Relaxed structures: amorphous SiO2/HfO2 with an oxide layer of 75% Al and 25% In

Each slab has the added oxide between SiO2 below and HfO2 above. Learned potentials melted, quenched and relaxed it. DFT then relaxed only its middle, for up to 12 steps.

A slab (Al6Hf24In2O108Si24), relaxed in r2SCAN:
164
Lattice="10.5 0 0 0 10.5 0 0 0 30" pbc="T T F"
O 4.485 0.013 5.499
O 4.401 7.62 5.562
O 4.502 2.638 6.045
O 2.312 8.982 6.139
Si 3.951 9.093 6.098
O 3.802 5.15 6.241
Si 5.057 1.201 6.496
O 6.688 1.162 6.661
Si 4.222 6.594 6.842
O 2.048 3.235 6.873
Si 3.596 3.694 6.89
O 0.42 6.954 7.276
Si 1.615 8.083 7.348
O 8.996 0.065 7.548
O 10.227 4.294 7.499
O 5.656 6.439 7.585
O 4.698 9.013 7.562
O 8.428 6.353 7.774
O 2.917 7.122 7.757
Si 7.608 0.792 7.977
O 4.47 0.941 8.013
Si 0.862 3.185 7.974
Si 9.959 5.845 8.015
O 0.916 9.347 8.149
O 0.477 1.61 8.156
Si 10.395 0.1 8.41
O 4.059 3.789 8.437
Si 6.963 6.134 8.477
Si 5.059 10.08 8.709
O 8.03 2.126 8.848
O 6.933 4.547 8.767
O 6.671 10.283 8.876
O 1.39 3.783 9.4
Si 7.114 3.21 9.662
O 10.209 5.669 9.67
O 6.922 7.207 9.685
Si 4.133 3.133 9.9
O 5.668 2.584 10.03
O 10.014 10.457 9.982
O 3.111 1.876 10.08
O 4.237 9.961 10.096
Si 0.576 4.557 10.563
Si 3.305 0.513 10.928
O 3.88 4.287 10.991
O 7.835 3.539 11.075
O 1.869 10.153 11.193
Si 6.704 7.231 11.274
O 0.002 3.34 11.44
Si 0.222 10.185 11.388
O 3.481 6.939 11.527
O 5.872 5.881 11.594
O 1.418 5.404 11.705
Si 4.263 5.58 11.887
O 5.973 8.532 11.872
O 10.379 8.649 11.932
O 8.144 7.234 12.007
O 3.805 0.992 12.357
O 10.223 0.755 12.49
Si 7.663 3.157 12.617
O 6.966 1.7 12.794
Si 9.412 7.669 12.848
In 2.374 8.088 12.755
Al 0.098 2.574 13.006
O 10.136 6.292 13.198
Si 1.024 5.471 13.289
Si 5.54 8.644 13.448
O 7.032 4.344 13.501
O 4.279 5.194 13.467
O 3.985 9.042 13.538
O 9 3.071 13.586
O 0.962 4.003 13.931
In 2.771 0.496 13.993
O 1.342 9.459 14.019
O 6.324 9.911 14.084
Si 6.843 0.912 14.223
Al 5.851 5.485 14.15
O 1.965 6.479 14.192
O 6.013 7.252 14.177
O 9.132 8.452 14.299
O 0.841 1.648 14.473
Hf 10.113 10.463 14.68
O 3.179 2.689 14.891
O 8.289 0.826 14.953
O 5.859 1.882 15.111
Hf 8.302 4.017 15.412
O 8.837 5.835 15.486
Al 1.459 3.074 15.573
O 6.378 4.864 15.748
O 3.827 0.47 15.774
Si 4.369 2.046 15.766
Al 8.547 7.498 15.783
O 4.092 8.176 16.093
Hf 2.701 6.403 16.176
O 10.031 3.355 16.291
O 1.727 4.712 16.556
O 7.094 8.053 16.595
O 10.426 10.346 16.562
O 4.477 5.833 16.927
Al 5.506 7.344 16.914
Al 3.954 9.691 16.993
O 1.705 2.211 17.241
O 4.496 2.85 17.162
O 7.508 3.137 17.271
O 9.512 7.846 17.27
O 1.796 7.465 17.52
Hf 5.788 4.28 17.614
Hf 0.448 9.08 17.981
O 2.424 9.825 17.962
O 4.639 0.444 18.077
Hf 0.436 3.879 18.069
O 6.653 6.327 18.31
O 7.29 10.117 18.273
Hf 8.096 1.546 18.366
O 4.855 8.307 18.433
Hf 8.005 8.232 18.639
Hf 2.775 1.377 18.718
O 9.703 2.398 19.16
O 10.37 5.257 19.334
Hf 2.933 8.073 19.328
O 9.524 9.689 19.309
O 3.302 5.991 19.406
O 6.65 1.785 19.603
O 1.761 3.327 19.563
O 5.2 4.411 19.581
Hf 5.692 10.214 19.626
Hf 5.339 6.455 19.842
O 1.112 8.288 19.954
O 1.431 0.767 20.11
O 3.937 2.167 20.236
O 6.606 8.35 20.247
O 3.757 9.977 20.349
O 9.029 7.442 20.432
Hf 3.098 4.324 20.697
Hf 0.317 2.325 21.05
O 3.946 7.554 21.08
Hf 10.332 5.879 21.286
Hf 10.251 9.244 21.34
Hf 5.542 2.396 21.443
O 6.405 0.257 21.52
O 6.332 6.004 21.469
O 1.86 5.628 21.665
Hf 2.764 0.537 21.9
O 9.954 3.961 21.946
O 9.912 0.793 22.043
Hf 7.626 7.58 21.982
O 2.011 2.465 22.072
O 7.434 2.668 22.238
O 4.646 4.089 22.174
O 1.478 9.592 22.204
O 0.392 7.503 22.452
Hf 2.483 7.66 22.455
O 8.568 9.259 22.599
O 4.48 1.279 22.724
O 8.69 6.002 22.688
Hf 5.52 9.844 23.137
Hf 8.202 0.917 23.158
Hf 5.287 5.802 23.197
O 3.6 9.393 23.156
O 6.085 7.872 23.308
Hf 8.326 4.044 23.373
O 3.533 6.533 23.7
O 6.672 4.803 24.171
O 6.76 0.225 24.328
O 8.924 2.389 24.277

A slab (Al6Hf24In2O108Si24), relaxed in r2SCAN:
164
Lattice="10.5 0 0 0 10.5 0 0 0 28" pbc="T T F"
O 0.985 2.749 5.026
O 1.237 5.369 5.153
O 4.037 5.784 5.224
O 2.121 0.061 5.4
O 10.129 0.573 5.401
O 2.299 7.861 5.378
O 9.185 4.072 5.609
Si 1.067 1.28 5.735
Si 0.334 4.105 5.723
O 6.572 4.59 5.712
Si 2.515 6.272 5.701
O 8.583 8.67 5.705
O 7.373 2.01 5.788
O 6.233 7.219 5.772
Si 5.492 5.781 6.038
Si 7.741 3.559 6.24
O 6.373 9.893 6.245
Si 1.964 9.177 6.275
Si 9.562 9.841 6.313
Si 7.108 8.425 6.404
Si 7.122 0.737 6.803
O 0.416 9.106 6.825
O 8.574 0.166 7.33
O 1.441 1.63 7.304
O 0.587 4.054 7.324
O 2.531 6.176 7.318
O 5.068 5.57 7.598
O 2.905 9.26 7.601
O 7.752 3.458 7.895
O 3.155 3.699 7.869
Si 1.657 3.068 8.04
O 7.347 8.009 7.964
O 6.284 1.317 8.06
Si 3.575 5.255 8.153
Si 7.047 2.456 8.95
O 9.673 7.292 9.131
Si 2.517 9.339 9.229
Si 8.05 7.405 9.28
O 1.388 2.776 9.589
O 1.6 0.12 9.715
O 8.235 1.666 9.733
O 3.531 5.741 9.664
O 7.441 5.989 9.685
O 1.683 7.989 9.669
O 6.152 3.372 9.917
O 3.93 9.448 10.022
Si 0.296 7.45 10.308
Al 6.433 4.952 10.527
O 7.796 8.49 10.482
Si 1.312 1.483 10.567
O 10.332 1.613 11.227
Si 3.669 5.431 11.234
O 0.267 6.071 11.205
Si 8.728 1.514 11.251
O 10.281 8.638 11.313
O 3.093 3.962 11.429
O 5.709 0.349 11.471
Si 4.696 9.553 11.455
O 5.243 5.442 11.645
Si 8.748 8.962 11.666
O 2.416 1.575 11.759
O 5.44 8.201 11.89
O 8.554 0.053 11.991
O 7.52 2.324 12.045
O 2.948 6.504 12.183
Si 6.157 1.515 12.516
Si 3.222 2.783 12.494
Si 10.057 5.584 12.619
O 8.481 5.983 12.686
O 3.608 9.617 12.681
O 4.801 2.387 12.768
O 10.159 3.961 12.877
O 8.46 8.558 13.212
Hf 4.3 7.352 13.357
O 2.574 3.3 13.885
O 0.221 6.296 13.939
O 6.611 0.916 13.977
O 9.487 1.637 14.133
O 6.043 6.727 14.216
Si 9.696 3.239 14.305
Al 3.208 9.97 14.332
Hf 7.948 6.914 14.425
Hf 8.734 10.281 14.405
O 2.171 0.708 14.804
O 3.846 5.683 14.75
O 8.343 3.919 14.875
In 1.803 5.333 14.879
O 3.317 8.277 14.872
O 10.316 9.482 15.226
Al 2.618 2.26 15.331
Al 5.571 1.17 15.392
O 0.432 3.608 15.394
O 4.68 10.193 15.401
O 7.689 8.906 15.53
O 4.361 2.361 15.739
Hf 5.346 5.813 16.136
O 7.39 6.263 16.274
O 1.527 6.574 16.64
Al 4.208 8.975 16.583
O 6.659 1.334 16.72
Hf 0.608 8.482 16.706
In 7.777 3.206 16.765
O 5.907 4.046 16.896
O 9.478 1.775 17.011
O 2.373 2.96 16.968
O 5.372 7.713 16.958
O 9.415 7.528 17.149
O 2.527 9.075 17.087
Al 4.236 3.289 17.361
Hf 7.396 8.096 17.408
O 3.842 5.098 17.541
Hf 0.428 3.22 17.561
O 9.168 4.399 17.746
O 4.477 10.049 18.224
O 0.528 9.854 18.305
O 7.697 9.881 18.365
Hf 2.407 6.112 18.494
Hf 9.422 0.631 18.634
Hf 6.056 0.862 18.606
Hf 9.604 6.102 18.642
O 0.91 4.795 18.74
O 4.59 2.271 18.807
Hf 2.644 9.552 18.993
O 7.736 1.95 19.111
O 0.484 1.975 19.114
O 7.836 7.065 19.091
O 0.775 7.375 19.091
O 3.589 7.703 19.08
O 2.438 0.766 20.73
O 5.947 0.769 20.727
O 9.448 0.769 20.723
O 2.436 6.018 20.732
O 5.945 6.022 20.727
O 9.442 6.022 20.734
O 2.44 3.29 20.93
O 5.943 3.294 20.92
O 9.441 3.296 20.921
O 2.45 8.543 20.927
O 5.95 8.546 20.918
O 9.453 8.544 20.926
Hf 0.689 2.176 21.213
Hf 4.193 2.178 21.215
Hf 7.694 2.178 21.209
Hf 0.699 7.426 21.22
Hf 4.199 7.429 21.213
Hf 7.699 7.429 21.214
Hf 2.441 4.761 22.315
Hf 5.944 4.763 22.309
Hf 9.442 4.762 22.315
Hf 2.451 10.011 22.315
Hf 5.952 10.011 22.31
Hf 9.452 10.014 22.311
O 0.694 0.8 22.684
O 4.196 0.802 22.683
O 7.703 0.802 22.678
O 0.687 3.609 22.742
O 4.195 3.613 22.74
O 7.691 3.612 22.737
O 0.693 6.051 22.692
O 4.192 6.053 22.681
O 7.69 6.054 22.687
O 0.704 8.859 22.747
O 4.205 8.861 22.741
O 7.699 8.862 22.739

A slab (Al6Hf24In2O108Si24), relaxed in r2SCAN:
164
Lattice="10.5 0 0 0 10.5 0 0 0 29" pbc="T T F"
O 5.09 1.649 5.442
O 3.092 10.142 5.425
O 2.459 2.173 5.458
O 7.808 2.2 5.707
O 2.63 7.328 5.732
Si 3.602 1.123 5.928
O 10.441 2.784 6.022
O 6.095 4.151 5.969
O 2.141 4.635 6.116
O 9.418 0.23 6.186
Si 6.279 2.517 6.159
O 0.182 6.115 6.178
Si 3.26 8.761 6.275
Si 1.507 3.139 6.355
Si 9.194 1.832 6.484
Si 1.749 6.162 6.508
O 4.846 8.746 6.499
O 8.343 5.433 6.615
O 9.32 8.074 6.742
O 6.265 6.781 6.914
Si 6.777 5.261 6.959
O 7.219 9.412 7.037
Si 9.443 6.507 7.114
Si 8.832 9.543 7.138
Si 6.088 8.315 7.405
O 3.617 1.126 7.558
O 6.202 2.205 7.758
O 2.619 8.9 7.753
O 1.699 2.822 7.949
O 8.988 1.961 8.108
O 1.749 6.509 8.115
O 6.53 4.688 8.459
Si 3.077 2.262 8.586
O 9.324 9.931 8.637
O 4.138 3.494 8.686
O 9.465 6.393 8.745
Si 5.746 3.326 8.836
Si 2.61 7.685 8.827
O 5.972 8.357 9.037
O 3.969 6.852 9.141
Si 9.292 0.901 9.316
O 0.134 1.476 10.035
O 2.997 1.53 9.974
O 1.702 8.32 9.989
O 10.385 4.139 10.122
Si 9.691 5.622 10.184
Si 5.056 7.636 10.157
O 6.075 2.699 10.273
O 8.24 0.816 10.565
O 8.243 5.465 10.882
Si 0.159 2.801 10.991
O 0.245 6.444 11.116
O 5.892 6.629 11.054
O 4.313 8.739 11.147
Si 0.876 7.917 11.32
Si 2.851 1.727 11.546
O 10.179 8.9 11.708
O 1.586 2.73 11.786
Si 5.758 2.813 11.855
Si 6.963 5.697 11.863
O 2.574 0.211 12.029
Si 8.38 1.4 12.074
O 9.416 2.64 12.052
O 4.237 2.323 12.166
O 6.109 4.334 12.183
Si 3.232 9.244 12.28
O 2.101 8.062 12.419
O 6.84 1.762 12.571
Al 9.089 8.993 13.015
O 8.83 0.312 13.213
O 7.417 6.225 13.274
O 7.331 8.865 13.258
O 3.792 9.472 13.792
O 9.402 7.845 14.357
Hf 7.054 10.477 14.485
Al 7.347 7.469 14.572
O 5.267 3.527 14.734
O 5.442 7.318 14.721
O 5.321 0.789 15.097
In 3.414 7.652 15.094
Al 3.695 0.173 15.189
O 0.197 5.585 15.197
O 1.394 7.966 15.193
In 5.661 5.364 15.263
O 7.591 1.73 15.392
Si 0.022 7.19 15.389
O 2.897 1.58 15.836
Al 5.944 2.367 15.758
O 7.508 9.071 15.781
O 7.562 6.108 15.86
O 10.184 2.505 15.962
Al 0.027 4.172 16.132
O 3.566 5.789 16.098
O 3.581 9.353 16.339
O 9.86 7.331 16.954
Hf 8.593 2.259 17.075
O 6.47 3.232 17.293
O 9.147 4.376 17.311
Al 8.511 6.118 17.394
O 9.252 0.39 17.509
O 1.276 4.049 17.474
O 1.353 0.321 17.745
O 6.645 0.315 17.674
Hf 2.434 2.1 17.657
Hf 7.98 9.333 17.787
Hf 2.835 5.501 17.898
O 2.001 7.425 17.959
O 7.358 7.366 18.034
Hf 2.787 9.364 18.153
O 3.762 3.577 18.308
O 3.755 0.792 18.507
O 4.546 5.913 18.773
O 9.38 2.347 19.077
Hf 5.628 3.898 19.083
O 9.497 5.902 19.133
O 4.477 8.851 19.072
Hf 10.495 0.478 19.182
Hf 10.467 4.067 19.238
Hf 0.293 7.454 19.156
O 9.546 9.057 19.163
Hf 5.521 0.295 19.258
Hf 5.846 7.319 19.314
O 1.365 2.218 19.599
O 1.507 5.553 19.676
O 6.867 9.214 19.726
O 6.346 2.136 19.756
O 6.771 5.46 19.75
O 1.476 9.213 19.766
O 0.271 0.394 21.347
O 0.266 3.889 21.348
O 0.268 7.391 21.349
O 5.52 0.389 21.359
O 5.516 3.883 21.361
O 5.517 7.379 21.361
O 2.8 0.388 21.543
O 2.796 3.893 21.545
O 2.798 7.391 21.545
O 8.049 0.386 21.553
O 8.043 3.884 21.561
O 8.046 7.386 21.556
Hf 1.682 2.14 21.827
Hf 6.932 2.134 21.848
Hf 1.681 5.641 21.829
Hf 6.932 5.635 21.847
Hf 1.683 9.14 21.829
Hf 6.935 9.136 21.843
Hf 4.266 0.387 22.94
Hf 9.524 0.387 22.938
Hf 4.265 3.888 22.942
Hf 9.523 3.885 22.94
Hf 4.265 7.387 22.942
Hf 9.522 7.387 22.939
O 0.319 2.14 23.305
O 5.562 2.134 23.32
O 0.318 5.638 23.306
O 5.562 5.632 23.32
O 0.317 9.142 23.304
O 5.561 9.136 23.31
O 3.119 2.139 23.356
O 8.376 2.134 23.373
O 3.119 5.641 23.361
O 8.377 5.638 23.369
O 3.118 9.139 23.364
O 8.375 9.138 23.369

A slab (Al6Hf24In2O108Si24), relaxed in r2SCAN:
164
Lattice="10.5 0 0 0 10.5 0 0 0 29" pbc="T T F"
O 4.387 8.602 5.372
O 2.157 7.042 5.512
O 7.006 9.18 5.537
O 1.742 9.541 5.59
O 4.971 0.527 5.782
O 9.665 8.575 5.799
Si 2.89 8.423 5.947
Si 5.517 9.542 6.088
O 5.868 2.868 6.226
O 10.315 5.756 6.191
O 10.125 0.453 6.319
O 2.182 4.626 6.251
O 7.888 6.806 6.295
O 8.047 4.34 6.396
Si 8.16 8.385 6.37
Si 0.329 9.527 6.409
O 3.144 2.26 6.535
Si 1.388 6 6.489
Si 4.702 1.822 6.693
O 0.4 2.81 6.71
Si 8.85 5.644 6.86
Si 1.938 3.24 7.014
Si 7.188 3.207 7.118
Si 9.874 1.693 7.291
O 8.286 2.009 7.274
O 3.113 8.473 7.564
O 5.635 9.435 7.702
O 0.643 9.047 7.947
O 1.496 6.551 8.021
O 8.072 8.752 7.965
O 4.987 1.571 8.286
O 8.966 5.626 8.484
Si 1.843 8.073 8.488
O 1.97 3.516 8.599
O 6.578 3.609 8.588
O 10.328 1.296 8.776
Si 6.776 9.222 8.829
O 7.127 0.251 9.316
Si 5.388 2.73 9.38
O 4.272 3.872 9.649
Si 8.032 5.072 9.709
Si 2.714 3.604 10.044
O 2.077 8.295 10.027
Si 10.069 0.586 10.202
O 6.847 5.908 10.258
O 7.004 8.67 10.344
O 9.317 9.657 10.416
O 8.758 4.061 10.641
O 5.926 2.147 10.734
Si 7.803 10.275 10.734
O 2.824 2.143 10.789
O 8.819 1.378 10.914
O 2.062 4.806 10.931
O 0.893 0.555 11.046
O 4.557 7.92 10.994
Si 3.073 8.337 11.319
Si 2.318 0.884 11.689
In 6.326 7.254 11.74
O 3.02 9.919 11.829
Al 8.753 2.855 11.914
O 6.945 0.069 12.077
Si 6.219 1.557 12.234
Si 1.742 5.715 12.276
O 2.439 7.185 12.288
O 0.124 6.059 12.458
O 10.271 2.951 12.736
O 7.297 2.59 12.841
O 8.294 7.548 12.819
O 4.788 1.302 12.883
O 2.043 1.471 13.215
Si 9.769 7.096 13.335
O 2.243 4.868 13.53
O 0.102 8.475 13.62
O 10.147 0.617 13.81
Si 0.526 2.001 13.768
O 6.028 7.099 13.803
Si 10.029 9.686 14.529
Al 7.603 7.665 14.627
Hf 3.935 1.212 14.693
O 9.182 6.562 14.839
O 0.892 2.804 15.129
O 8.506 9.249 15.085
O 3.844 3.091 15.241
Al 5.486 6.099 15.186
O 6.242 4.563 15.257
Hf 2.26 4.29 15.404
O 5.685 1.189 15.569
O 2.827 0.106 15.816
O 3.858 5.936 15.844
O 1.222 6.198 15.922
O 0.269 9.851 15.963
O 6.642 7.192 16.148
Hf 5.899 2.981 16.301
O 8.861 1.408 16.35
Al 10.027 6.259 16.426
Al 1.741 10.14 17.074
Hf 9.017 10.169 17.134
Al 9.244 2.912 17.167
O 9.818 4.657 17.234
Hf 2.642 6.561 17.35
O 9.688 7.671 17.447
O 2.243 4.465 17.549
O 2.112 8.493 17.615
O 4.566 2.991 17.745
O 7.508 3.235 17.651
O 7.254 9.337 17.863
O 0.203 2.45 18.108
Hf 6.375 7.509 18.121
O 4.376 7.558 18.123
O 0.299 10.115 18.356
O 2.821 0.446 18.56
Hf 0.774 4.246 18.928
O 7.071 5.906 18.907
O 1.105 6.266 18.925
O 8.613 0.776 19.076
Hf 0.255 8.117 19.111
Hf 3.961 2.137 19.303
Hf 3.754 9.272 19.275
O 5.221 0.51 19.436
Hf 7.354 4.095 19.487
In 0.102 1.169 19.75
Hf 7.052 10.246 19.669
O 5.757 8.563 19.94
O 2.091 2.963 19.96
O 9.225 3.518 19.986
O 9.055 8.574 20.024
O 5.668 3.168 20.05
O 2.114 8.571 20.087
O 0.366 4.62 21.636
O 3.866 4.621 21.638
O 7.368 4.618 21.637
O 0.374 9.871 21.632
O 3.873 9.866 21.633
O 7.367 9.87 21.635
O 0.367 2.095 21.83
O 3.869 2.093 21.824
O 7.365 2.092 21.828
O 0.363 7.344 21.831
O 3.867 7.341 21.834
O 7.371 7.34 21.825
Hf 2.118 3.21 22.116
Hf 5.616 3.212 22.119
Hf 9.115 3.21 22.119
Hf 2.116 8.457 22.116
Hf 5.62 8.458 22.117
Hf 9.117 8.46 22.116
Hf 0.368 0.623 23.217
Hf 3.87 0.622 23.215
Hf 7.366 0.625 23.219
Hf 0.362 5.872 23.222
Hf 3.864 5.872 23.224
Hf 7.367 5.874 23.221
O 2.121 1.768 23.64
O 5.615 1.773 23.646
O 9.115 1.773 23.646
O 2.115 4.576 23.592
O 5.614 4.58 23.593
O 9.115 4.58 23.592
O 2.111 7.019 23.646
O 5.62 7.021 23.644
O 2.121 9.827 23.587
O 5.621 9.829 23.59
O 9.121 9.833 23.584
O 9.113 7.024 23.651

A slab (Al6Hf24In2O108Si24), relaxed in r2SCAN:
164
Lattice="10.5 0 0 0 10.5 0 0 0 28" pbc="T T F"
O 1.002 2.716 5.04
O 2.104 0.169 5.103
O 2.278 7.878 5.061
O 9.487 4.816 5.157
O 1.642 5.239 5.169
O 3.65 2.209 5.305
O 10.461 9.365 5.364
Si 0.465 4.179 5.582
Si 1.547 9.244 5.644
Si 2.14 1.703 5.655
O 4.192 6.049 5.747
O 9.032 7.354 5.748
O 7.857 9.764 5.71
O 6.905 5.936 5.805
Si 2.596 6.413 5.767
O 5.622 3.816 5.904
Si 8.516 5.862 6.018
O 6.033 1.217 6.077
Si 9.152 8.893 6.176
Si 4.952 2.414 6.253
Si 5.515 5.344 6.42
Si 6.982 0.121 6.779
O 0.287 3.91 7.172
O 1.738 9.137 7.247
O 2.01 1.713 7.291
O 2.138 6.531 7.322
O 8.753 5.523 7.582
O 6.092 9.52 7.609
O 8.085 0.843 7.762
O 4.447 2.524 7.803
O 9.304 9.105 7.811
O 5.449 5.414 8.056
Si 2.284 7.912 8.144
O 3.814 0.083 8.171
Si 3.244 1.565 8.333
Si 9.769 4.477 8.272
O 3.886 8.082 8.393
Si 4.805 9.402 8.58
Si 8.965 10.383 8.792
O 8.974 3.307 9.06
O 10.056 0.956 9.442
O 0.131 5.292 9.352
O 1.393 7.779 9.455
Si 5.512 5.315 9.683
O 3.055 1.934 9.873
O 5.263 9.545 10.121
O 8.309 9.675 10.075
Si 9.591 2.333 10.207
O 5.007 3.864 10.2
O 7.038 5.586 10.247
O 2.493 4.392 10.255
O 4.632 6.442 10.479
Si 0.947 4.679 10.591
Si 3.569 3.263 10.691
O 0.245 3.234 10.955
Si 1.273 7.551 11.043
O 8.42 1.924 11.279
Al 8.959 8.931 11.501
O 1.079 5.992 11.561
O 2.741 7.986 11.594
O 0.061 8.379 11.605
Si 7.597 5.989 11.704
Si 5.087 9.788 11.685
Si 4.053 7.074 11.848
O 7.804 7.623 11.995
O 3.822 0.025 12.241
O 6.326 0.263 12.228
O 3.587 2.865 12.227
O 8.937 5.272 12.186
Si 7.883 0.905 12.401
O 5.17 8.243 12.389
O 8.785 10.144 12.749
O 6.457 5.769 12.887
Al 3.019 1.394 12.974
O 3.654 6.007 12.966
O 1.31 1.35 13.133
O 7.514 1.751 13.758
Al 9.313 5.418 13.887
Hf 6.83 7.698 13.986
Al 2.322 5.971 14.071
O 0.606 5.374 14.169
Al 6.249 4.847 14.432
Hf 5.798 0.791 14.482
O 3.917 1.31 14.587
O 7.985 4.466 14.698
O 8.671 6.966 14.689
O 6.217 9.374 14.716
O 5.503 3.335 14.793
Hf 0.678 1.186 14.94
O 1.492 9.834 14.943
O 10.081 3.059 15.08
O 2.585 7.404 15.109
O 5.753 6.46 15.205
O 2.837 4.863 15.388
O 1.974 2.645 15.495
Al 0.987 4.134 15.464
Hf 8.205 2.607 15.62
O 9.254 0.717 15.708
Si 1.903 8.659 15.887
Hf 3.901 2.957 16.098
O 6.462 1.274 16.269
In 3.997 6.28 16.555
O 0.519 8.181 16.75
O 0.263 5.057 16.833
In 9.403 6.756 16.752
O 0.928 0.902 17.141
O 5.061 4.564 17.08
O 2.852 8.898 17.203
O 7.737 3.433 17.356
O 8.423 8.645 17.445
Hf 9.614 10.311 17.487
O 3.984 1.463 17.585
O 2.649 3.523 17.815
O 7.863 6.239 18.021
O 2.698 6.356 18.181
O 8.233 0.793 18.339
Hf 6.29 1.183 18.303
Hf 6.563 4.653 18.378
Hf 2.094 1.662 18.473
Hf 1.311 4.793 18.542
Hf 1.616 8.077 18.604
Hf 6.91 8.05 18.65
O 5.809 9.791 18.911
O 5.59 6.583 18.974
O 5.733 2.922 19.115
O 0.564 2.96 19.094
O 0.284 6.58 19.054
O 0.44 9.769 19.051
O 1.642 1.206 20.677
O 6.889 1.202 20.665
O 1.645 4.703 20.683
O 6.892 4.708 20.667
O 1.642 8.198 20.676
O 6.89 8.2 20.671
O 4.362 1.194 20.865
O 9.617 1.204 20.866
O 4.367 4.697 20.874
O 9.618 4.701 20.871
O 4.366 8.195 20.871
O 9.617 8.202 20.865
Hf 5.478 2.946 21.149
Hf 0.235 2.952 21.165
Hf 5.484 6.447 21.159
Hf 0.236 6.452 21.162
Hf 5.479 9.947 21.154
Hf 0.233 9.951 21.156
Hf 2.898 1.193 22.262
Hf 8.145 1.201 22.25
Hf 2.901 4.694 22.267
Hf 8.145 4.701 22.254
Hf 2.898 8.193 22.262
Hf 8.148 8.201 22.253
O 1.606 2.946 22.64
O 6.853 2.953 22.616
O 1.606 6.453 22.639
O 6.855 6.452 22.633
O 1.606 9.95 22.628
O 6.854 9.957 22.623
O 4.049 2.941 22.684
O 9.293 2.95 22.686
O 4.049 6.443 22.689
O 9.295 6.453 22.68
O 4.049 9.943 22.687
O 9.295 9.951 22.679

A slab (Al6Hf24In2O108Si24), relaxed in r2SCAN:
164
Lattice="10.5 0 0 0 10.5 0 0 0 29" pbc="T T F"
O 3.56 4.599 5.378
O 1.228 3.155 5.581
O 6.222 5.467 5.633
O 5.62 2.829 5.705
O 1.014 5.761 5.731
O 0.452 0.403 5.976
Si 5.069 4.354 6.025
Si 2.032 4.522 6.03
O 8.871 6.285 6.046
O 6.392 0.08 6.089
O 6.923 8.059 6.154
O 0.21 8.219 6.236
Si 7.275 6.494 6.388
Si 0.953 1.858 6.542
Si 10.4 6.647 6.533
Si 6.131 1.59 6.657
Si 10.399 9.663 6.909
Si 7.186 9.444 6.968
O 8.786 9.761 7.079
O 2.431 1.623 7.152
O 7.603 1.926 7.216
O 10.278 2.245 7.596
O 4.848 4.446 7.632
O 2.263 4.556 7.642
O 5.017 1.381 7.81
O 8.531 4.134 7.972
O 7.056 6.276 7.979
Si 8.781 2.547 8.104
O 0.083 6.417 8.143
Si 3.51 1.493 8.344
O 0.661 9.747 8.354
O 6.623 9.384 8.504
Si 3.548 4.322 8.601
Si 7.683 5.137 8.91
O 3.064 0.186 9.153
O 3.448 2.837 9.248
Si 1.573 10.207 9.599
O 8.595 2.283 9.688
Si 10.223 6.433 9.73
O 8.937 5.488 9.885
O 6.521 4.843 10.005
O 3.394 5.221 9.989
O 5.218 7.577 10.049
Si 6.131 8.912 9.984
O 0.821 0.877 10.392
O 9.724 7.737 10.537
O 1.221 3.411 10.597
O 1.024 5.96 10.557
O 1.791 8.942 10.563
O 5.396 10.198 10.6
O 7.428 8.694 10.921
Si 1.991 4.746 10.967
Al 4.418 6.459 11.08
Si 8.343 2.352 11.309
Si 0.822 2.076 11.481
O 7.348 1.16 11.629
Si 6.877 5.054 11.622
Si 8.497 7.757 11.635
Si 5.855 0.575 11.898
O 7.684 3.707 11.946
O 9.798 2.217 12.007
O 7.774 6.345 12.018
O 3.174 7.318 11.987
Si 2.389 8.751 12.043
O 4.734 1.714 12.089
O 5.373 5.433 12.212
O 2.596 4.887 12.427
O 1.854 1.924 12.666
O 3.095 9.964 12.712
Al 3.368 1.163 13.022
O 9.065 8.329 13.025
O 1.201 8.167 13.076
Al 1.869 6.342 13.213
O 5.97 10.112 13.177
O 0.276 5.727 13.556
Si 10.335 8.646 13.969
O 10.412 10.208 14.272
O 6.198 3.826 14.532
In 4.5 4.947 14.5
O 3.026 6.541 14.53
O 3.872 1.376 14.705
O 8.475 2.407 14.938
In 5.743 0.209 15.06
O 10.405 7.794 15.339
Hf 10.09 5.776 15.357
Hf 9.86 1.108 15.535
Si 7.418 3.492 15.506
O 1.103 1.891 15.783
O 7.665 10.164 15.779
Al 2.85 2.107 15.947
O 8.294 4.857 15.867
O 3.69 3.753 16.109
O 4.504 9.377 16.053
O 0.946 4.789 16.195
Hf 3.494 7.666 16.191
O 4.836 6.301 16.305
O 7.037 3.107 17.076
O 3.22 1.138 17.43
O 9.378 0.715 17.487
O 5.905 0.764 17.512
O 9.77 6.045 17.65
O 2.549 6.352 17.57
Hf 7.576 10.01 17.716
Hf 4.131 4.887 17.788
Al 4.421 10.155 17.846
Al 0.861 4.846 17.962
O 3.2 8.822 18.042
Hf 8.151 4.644 18.06
O 6.257 5.455 18.088
O 10.056 3.593 18.292
O 5.776 8.922 18.415
O 2.304 3.866 18.466
O 8.152 8.24 18.472
O 4.647 3.306 19.027
Hf 9.599 1.881 19.149
Hf 6.196 2.087 19.063
Hf 2.803 2.052 19.156
Hf 6.289 7.149 19.156
Hf 9.757 7.317 19.203
Hf 2.42 7.494 19.25
O 0.749 8.548 19.264
O 7.863 3.187 19.462
O 7.84 0.628 19.564
O 4.427 0.701 19.635
O 0.963 1.211 19.607
O 0.922 5.916 19.607
O 4.355 6.335 19.559
O 8.051 6.018 19.713
O 2.675 1.94 21.294
O 6.178 1.944 21.291
O 9.669 1.947 21.295
O 2.691 7.189 21.287
O 6.185 7.193 21.287
O 9.677 7.194 21.294
O 2.684 4.662 21.487
O 6.184 4.665 21.489
O 9.684 4.668 21.497
O 2.68 9.914 21.483
O 6.184 9.918 21.482
O 9.682 9.917 21.485
Hf 0.931 0.53 21.776
Hf 4.432 0.531 21.772
Hf 7.932 0.536 21.774
Hf 0.936 5.778 21.777
Hf 4.435 5.781 21.773
Hf 7.932 5.784 21.779
Hf 2.681 3.194 22.879
Hf 6.18 3.194 22.879
Hf 9.679 3.195 22.884
Hf 2.686 8.443 22.872
Hf 6.185 8.446 22.871
Hf 9.683 8.447 22.877
O 0.925 1.898 23.25
O 4.431 1.9 23.246
O 0.941 7.149 23.244
O 4.439 7.151 23.245
O 7.925 1.902 23.252
O 0.935 4.34 23.309
O 4.43 4.344 23.305
O 7.93 4.345 23.309
O 7.929 7.153 23.251
O 0.933 9.589 23.302
O 4.433 9.593 23.297
O 7.935 9.596 23.299
